Relaxed structures: Al0.5625Ga0.4375P/Al0.4375Ga0.5625P on GaP(001)

Each layer is strained to the substrate's lattice, and an alloy is one quasirandom cell.

A superlattice of the two layers (Al23Ga25P48), relaxed in r2SCAN:
96
Lattice="7.6863 0 0 0 7.6863 0 0 0 32.8022" pbc="T T T"
Al 3.845 -0.001 0.693
Al 0 3.845 0.682
Ga 3.846 3.846 0.688
Al 7.685 7.685 0.688
P 1.921 0 2.056
P 1.921 3.842 2.05
P 5.767 3.844 2.052
P 5.766 7.684 2.057
Al 1.923 1.925 3.422
Ga 5.764 1.925 3.421
Ga 1.922 5.76 3.421
Ga 5.763 5.76 3.422
P -0.001 1.923 4.788
P 3.844 1.921 4.789
P 0 5.765 4.787
P 3.843 5.766 4.788
Al 3.845 0 6.156
Al 7.684 0 6.156
Ga 3.845 3.845 6.152
Ga 7.684 3.846 6.152
P 1.923 0 7.522
P 1.921 3.843 7.52
P 5.765 3.842 7.521
P 5.764 7.685 7.524
Al 1.922 1.924 8.89
Al 5.765 1.922 8.893
Al 1.921 5.763 8.888
Ga 5.763 5.76 8.889
P 0 1.923 10.261
P 3.843 1.922 10.26
P -0.001 5.764 10.259
P 3.843 5.765 10.258
Al 0 3.845 11.628
Ga 3.846 3.846 11.629
Al 3.845 7.685 11.629
Al 7.685 7.685 11.63
P 5.764 0 12.995
P 1.923 3.843 12.995
P 5.765 3.843 12.996
P 1.923 7.685 12.994
Al 1.923 1.921 14.363
Ga 5.761 1.922 14.364
Ga 1.924 5.763 14.364
Ga 5.761 5.764 14.361
P 0 1.923 15.729
P 3.842 1.921 15.731
P 3.845 5.765 15.729
P 7.684 5.764 15.727
Al 0 3.845 17.092
Ga 3.846 3.845 17.095
Al -0.001 7.685 17.092
Ga 3.846 7.684 17.096
P 1.921 0 18.459
P 1.923 3.843 18.458
P 5.765 3.845 18.46
P 5.766 7.685 18.461
Al 1.924 1.923 19.826
Ga 5.76 1.923 19.825
Ga 1.924 5.763 19.825
Ga 5.761 5.763 19.826
P 3.843 1.922 21.192
P 7.685 1.921 21.189
P 0 5.766 21.188
P 3.843 5.764 21.191
Al 7.685 -0.001 22.556
Ga 3.846 3.845 22.555
Ga 7.684 3.846 22.554
Ga 3.846 7.685 22.554
P 1.923 0 23.921
P 5.764 -0.001 23.924
P 1.923 3.843 23.921
P 5.764 3.843 23.923
Al 1.923 1.922 25.289
Al 5.763 1.921 25.292
Al 1.922 5.765 25.286
Ga 5.76 5.763 25.288
P 0 1.921 26.656
P 3.843 1.923 26.658
P 3.842 5.763 26.656
P 7.685 5.765 26.654
Al 0 3.845 28.022
Ga 3.846 3.846 28.027
Al 0 7.684 28.023
Ga 3.846 7.684 28.025
P 1.923 -0.001 29.39
P 5.765 0 29.391
P 1.921 3.844 29.389
P 5.766 3.843 29.39
Al 1.925 1.923 30.756
Ga 5.76 1.922 30.757
Ga 1.925 5.764 30.757
Ga 5.76 5.763 30.755
P 0 1.921 32.122
P 3.842 1.92 32.127
P 3.844 5.767 32.125
P 7.684 5.766 32.12
